Relaxed point defects in Ba2Bi2O5 (P21/c)

Each is one defect in a periodic cell, named by the atoms that it adds and removes. Nearby atoms may have rearranged, and its site needn't be the most stable one. Unless it was free, the lattice is the bulk crystal's, which may come from another functional.

Na in place of one Bi atom (Ba12Bi11NaO30, charge -2), loosely relaxed in r2SCAN:
54
Lattice="1.0898 7.5428 -6.0699 8.5045 0 -6.0986 -6.3249 -7.5428 -6.0413" pbc="T T T"
O 2.706 -3.755 -15.168
Ba 5.129 3.254 -14.153
Bi 3.441 -0.915 -13.822
O 4.747 0.711 -13.729
O 0.15 -3.06 -13.641
Bi 1.47 -4.652 -13.489
Ba -0.273 -0.534 -13.492
O 4.581 -1.929 -12.425
O 2.166 -0.025 -12.176
O -0.183 1.976 -11.898
Na 3.012 -2.764 -10.762
Ba 4.624 0.523 -10.839
Ba -2.754 0.585 -10.781
Bi 2.858 4.668 -10.778
O 7.007 6.874 -10.684
O -0.366 -0.686 -10.645
Ba 6.533 4.305 -10.556
Bi 0.935 -6.619 -10.49
Bi 0.95 0.91 -10.498
O 4.172 3.073 -10.531
Ba -0.826 -3.207 -10.428
O 3.952 5.778 -9.354
O -3.43 -1.77 -9.322
O 1.502 -3.77 -9.162
O 4.058 -1.525 -9.165
O 1.62 3.803 -9.066
O -0.687 -5.834 -8.873
O -0.629 1.679 -8.839
O 6.66 1.814 -8.849
Bi 2.456 -0.968 -7.825
Ba 4.12 3.203 -7.768
Bi 2.316 6.599 -7.738
O -3.754 -6.904 -7.592
Ba -3.362 -4.321 -7.609
O -0.996 -3.123 -7.579
O -0.971 4.409 -7.574
Bi 0.426 -4.647 -7.512
Ba 6.007 -0.556 -7.486
Ba -1.368 -0.565 -7.386
O 3.619 0.717 -7.394
Bi 0.39 2.854 -7.425
O 3.398 -2.107 -6.292
O 3.409 5.477 -6.326
O 1.041 -0.077 -5.951
O 6.167 2.044 -5.861
O -1.22 2.012 -5.817
Ba 3.526 0.546 -4.7
Bi 1.791 4.666 -4.68
O -4.146 -4.525 -4.579
O -1.525 -0.652 -4.514
O 3.116 3.086 -4.497
Ba -2.007 -3.222 -4.402
Bi -0.139 0.887 -4.394
O 0.002 -0.005 -0.022

Na in place of one Bi atom (Ba12Bi11NaO30), loosely relaxed in r2SCAN:
54
Lattice="1.0898 7.5428 -6.0699 8.5045 0 -6.0986 -6.3249 -7.5428 -6.0413" pbc="T T T"
Bi 3.49 -1.014 -13.752
Ba 5.147 3.182 -13.741
O 0.183 -3.1 -13.553
Bi 1.532 -4.681 -13.502
Ba -0.314 -0.579 -13.512
O 4.796 0.59 -13.542
O 4.598 -2.196 -12.41
O -2.855 -2.002 -12.369
O -5.182 -0.105 -11.999
O 2.148 -0.074 -12.04
O -0.062 -5.558 -11.901
O -0.059 2.182 -11.947
Na 2.949 -2.538 -10.837
Ba 4.704 0.558 -10.761
Bi 2.837 4.732 -10.79
O -0.469 -0.582 -10.669
Ba -2.851 0.617 -10.716
O 6.98 6.848 -10.65
Ba -0.728 -3.2 -10.598
O 4.153 3.114 -10.617
Bi 0.919 0.941 -10.481
Ba 6.588 4.311 -10.496
Bi 0.955 -6.678 -10.432
O 3.102 -4.712 -10.152
O 1.905 -4.056 -9.476
O -3.484 -1.682 -9.361
O 3.939 5.833 -9.35
O 4.19 -1.647 -9.174
O -5.744 -3.729 -9.104
O 1.569 3.896 -9.088
O -0.845 1.869 -8.955
O 6.735 1.795 -8.886
O -0.757 -5.833 -8.846
Ba -3.218 -4.314 -7.914
O -0.741 -3.093 -7.876
Bi 2.55 -0.989 -7.887
Ba 4.102 3.231 -7.812
Bi 2.355 6.67 -7.715
O -3.745 -6.812 -7.453
O 3.694 0.712 -7.548
Bi 0.351 2.855 -7.491
O -0.977 4.437 -7.5
Bi 0.352 -4.788 -7.421
Ba -1.294 -0.579 -7.442
Ba 6.086 -0.531 -7.406
O 3.416 -2.039 -6.272
O 1.076 0.008 -6.122
O -1.243 2.003 -5.853
Ba 3.562 0.559 -4.813
Bi 1.806 4.705 -4.762
O -1.429 -0.688 -4.583
O 3.204 3.157 -4.588
Bi -0.086 0.897 -4.477
Ba -2.156 -3.068 -4.252

Na in place of one Bi atom (Ba12Bi11NaO30, charge -1, atomic moments summing to 0.9 μB), loosely relaxed in r2SCAN:
54
Lattice="1.0898 7.5428 -6.0699 8.5045 0 -6.0986 -6.3249 -7.5428 -6.0413" pbc="T T T"
Ba 5.126 3.256 -14.153
O 0.145 -3.088 -13.78
Bi 3.409 -0.924 -13.834
O 4.67 0.729 -13.759
Bi 1.503 -4.629 -13.528
Ba -0.284 -0.543 -13.539
O 4.599 -1.904 -12.454
O 2.154 -0.149 -12.119
O -0.111 -5.442 -11.923
O -0.112 1.966 -11.91
Na 3.017 -2.634 -10.823
Ba 4.604 0.541 -10.843
Ba -2.786 0.589 -10.797
Bi 2.866 4.655 -10.758
O 4.24 -4.505 -10.703
O -0.425 -0.691 -10.675
O 6.989 6.922 -10.658
Ba 6.548 4.313 -10.596
Bi 0.956 -6.617 -10.527
Bi 0.937 0.842 -10.474
O 4.195 3.078 -10.48
Ba -0.839 -3.199 -10.364
O 3.931 5.817 -9.359
O -3.438 -1.786 -9.336
O 4.048 -1.545 -9.161
O 1.616 3.844 -9.033
O -0.604 -5.689 -8.891
O -0.661 1.698 -8.9
O 6.82 1.709 -8.898
O 1.531 -3.171 -8.741
Bi 2.442 -1.069 -7.806
Bi 2.319 6.608 -7.763
Ba -3.428 -4.318 -7.653
Ba 4.106 3.205 -7.729
O -3.758 -6.889 -7.592
O -1 4.394 -7.568
Ba 6.011 -0.573 -7.507
Bi 0.37 2.849 -7.469
Bi 0.367 -4.601 -7.365
O -1.097 -3.146 -7.423
Ba -1.452 -0.576 -7.421
O 3.615 0.688 -7.437
O 3.432 -2.115 -6.262
O 3.416 5.502 -6.347
O 1.046 -0.199 -6.082
O 1.077 7.492 -6.069
O -1.275 1.944 -5.86
Ba 3.505 0.548 -4.753
Bi 1.801 4.674 -4.733
O 3.14 3.097 -4.577
Ba -2.048 -3.24 -4.458
O -1.548 -0.679 -4.519
Bi -0.185 0.864 -4.438
O 0.539 3.717 -3.116
